Relaxed structures: Fm-3m VN(100) on F-43m InP(100)

4 cells of VN(100) on 2 of InP(100), with [01-1] along [001]; the film is strained by +1.5% and +1.5% in the plane and −0.6% along its normal. The learned potential PET-MAD placed the film on the substrate, for up to three pairs of terminations. DFT then relaxed up to 6 Å on each side of the interface, with the rest of the substrate held and the rest of the film rigid, and the same atoms of each slab alone.

The interface (16 In, 24 N, 16 P and 24 V atoms), relaxed in r2SCAN+rVV10:
80
Lattice="4.162 4.162 0 -4.162 4.162 0 0 0 48" pbc="T T F"
In -0.001 0.005 7.102
P 0.001 2.387 7.309
P 0.001 5.946 7.307
In -2.08 6.242 8.862
In 2.078 6.242 8.863
P -2.088 4.161 10.35
P 2.088 4.16 10.351
In 0 0 11.814
In 0 4.162 11.814
P 0 2.081 13.285
P 0 6.243 13.285
In -2.081 2.081 14.757
In 2.081 2.081 14.757
P -2.081 4.162 16.228
P 2.081 4.162 16.228
In 0 0 17.7
In 0 4.162 17.7
P 0 2.081 19.171
P 0 6.243 19.171
In -2.081 2.081 20.643
In 2.081 2.081 20.643
P -2.081 4.162 22.114
P 2.081 4.162 22.114
In 0 0 23.586
In 0 4.162 23.586
P 0.001 2.097 25.061
P -0.002 6.228 25.053
In 2.072 6.241 26.549
In -2.073 6.239 26.553
P -2.392 4.164 28.049
P 2.407 4.169 28.042
In 0.008 4.08 28.446
N -2.036 2.102 30.577
N -0.014 8.267 30.595
V -2.283 4.08 30.729
N 0.067 4.16 30.69
V 2.269 4.293 30.726
N -2.067 6.181 30.729
V 0.057 1.969 30.859
V 0.044 6.221 30.863
V 2.019 6.141 32.63
N -0.026 2.122 32.728
N -2.015 4.092 32.698
N 2.154 4.094 32.701
V -4.074 4.225 32.663
V 0.137 4.239 32.729
N -0.029 6.276 32.739
V -2.149 6.108 32.764
N -1.997 2.114 34.72
N -0.04 4.093 34.737
V -2.147 4.273 34.741
V 1.981 4.261 34.744
N -0.014 8.265 34.721
V 0.14 1.953 34.751
V 0.156 6.125 34.773
N -1.988 6.301 34.761
V -2.049 2.061 36.739
N 0.032 2.061 36.739
V -4.13 4.142 36.739
N -2.049 4.142 36.739
V 0.032 4.142 36.739
N 2.113 4.142 36.739
V -2.049 6.223 36.739
N 0.032 6.223 36.739
N -2.039 2.061 38.763
N -4.12 4.142 38.763
N 0.042 4.142 38.763
N -2.039 6.223 38.763
V 0.042 2.06 38.852
V -2.039 4.141 38.852
V 2.123 4.141 38.852
V 0.042 6.222 38.852
V -2.048 2.061 40.651
V -4.129 4.142 40.651
V 0.033 4.142 40.651
V -2.048 6.223 40.651
N 0.037 2.063 40.883
N -2.044 4.144 40.883
N 2.118 4.144 40.883
N 0.037 6.225 40.883

The strained slab of Fm-3m VN(100) alone (24 N and 24 V atoms), relaxed in r2SCAN+rVV10:
48
Lattice="4.162 4.162 0 -4.162 4.162 0 0 0 24" pbc="T T F"
N -4.059 4.232 6.792
N 2.084 6.188 6.794
N -0.007 4.129 6.988
N -1.97 6.295 6.99
V -0.094 2.112 7.117
V -2.055 4.042 7.128
V 2.282 4.139 7.12
V 0.085 6.379 7.129
V -1.939 2.187 8.892
V -0.047 8.244 8.892
N 0.11 2.028 8.994
N -2.091 4.234 9.012
N 2.067 4.238 8.995
N 0.103 6.197 9.015
V -0.038 4.073 9.059
V -1.96 6.355 9.072
N -0.002 0.052 10.992
N -1.957 2.038 10.986
V 0.166 2.188 11.031
V 2.035 4.064 11.019
V -2.143 4.037 11.09
N -0.003 4.226 11.053
N -1.958 6.194 11.058
V 0.214 6.389 11.105
V -2.051 2.091 13.035
N 0.03 2.091 13.035
V -4.132 4.172 13.035
N -2.051 4.172 13.035
V 0.03 4.172 13.035
N 2.111 4.172 13.035
V -2.051 6.253 13.035
N 0.03 6.253 13.035
N -2.041 2.091 15.06
V 0.04 2.09 15.149
N -4.122 4.172 15.06
V -2.041 4.171 15.149
N 0.04 4.171 15.06
V 2.121 4.171 15.149
N -2.041 6.253 15.06
V 0.04 6.252 15.149
V -2.05 2.091 16.948
V -4.131 4.172 16.948
V 0.031 4.172 16.948
V -2.05 6.253 16.948
N 0.036 2.093 17.179
N -2.045 4.174 17.179
N 2.117 4.174 17.179
N 0.036 6.255 17.179

The interface (16 In, 24 N, 16 P and 24 V atoms), relaxed in r2SCAN+rVV10:
80
Lattice="4.162 4.162 0 -4.162 4.162 0 0 0 50.4" pbc="T T F"
P 0.004 6.188 7.478
In -1.606 6.25 9.3
In 1.603 6.253 9.31
P -2.086 4.17 10.712
P 2.081 4.167 10.708
In -0.003 0.025 12.207
In -0.002 4.137 12.203
P 0 2.081 13.671
P 0 6.243 13.671
In -2.081 2.081 15.143
In 2.081 2.081 15.143
P -2.081 4.162 16.614
P 2.081 4.162 16.614
In 0 0 18.086
In 0 4.162 18.086
P 0 2.081 19.557
P 0 6.243 19.557
In -2.081 2.081 21.029
In 2.081 2.081 21.029
P -2.081 4.162 22.5
P 2.081 4.162 22.5
In 0 0 23.972
In 0 4.162 23.972
P 0 2.081 25.443
P 0 6.243 25.443
In -2.055 2.087 26.918
In 2.051 2.093 26.929
P -2.08 4.163 28.398
P 2.068 4.18 28.404
In -0.001 7.921 29.85
In -0.012 4.637 29.862
P -0.339 2.117 31.087
N 2.141 4.131 32.591
N 0.199 6.357 32.63
N 0.162 2.123 32.749
N -1.92 4.292 32.803
V 0.175 4.403 32.816
V 2.136 6.138 32.817
V -0.023 8.29 32.816
V -1.781 6.297 32.888
N -1.992 2.188 34.748
V 2.259 4.296 34.662
V 0.056 6.249 34.702
N 2.157 2.196 34.771
N -3.998 4.197 34.754
N 0.171 4.188 34.765
V -1.85 4.323 34.816
V 0.02 2.054 34.922
V 0.021 0.194 36.768
V -1.819 2.035 36.774
N 0.213 2.23 36.831
N -2.023 4.155 36.814
N 2.169 4.191 36.767
V -0.003 4.368 36.816
V -1.814 6.182 36.799
N 0.191 6.374 36.771
N -1.954 2.147 38.79
V 0.127 2.147 38.79
N -4.035 4.228 38.79
V -1.955 4.228 38.79
N 0.127 4.228 38.79
V 2.208 4.228 38.79
N -1.954 6.309 38.79
V 0.127 6.309 38.79
N 0.137 2.147 40.814
N -1.944 4.228 40.814
N 2.218 4.228 40.814
N 0.137 6.309 40.814
V -1.945 2.146 40.903
V -4.026 4.228 40.903
V 0.136 4.228 40.903
V -1.945 6.309 40.903
V 0.128 2.148 42.702
V -1.953 4.229 42.702
V 2.209 4.229 42.702
V 0.128 6.31 42.702
N -1.949 2.149 42.933
N -4.03 4.23 42.933
N 0.132 4.23 42.933
N -1.949 6.311 42.933
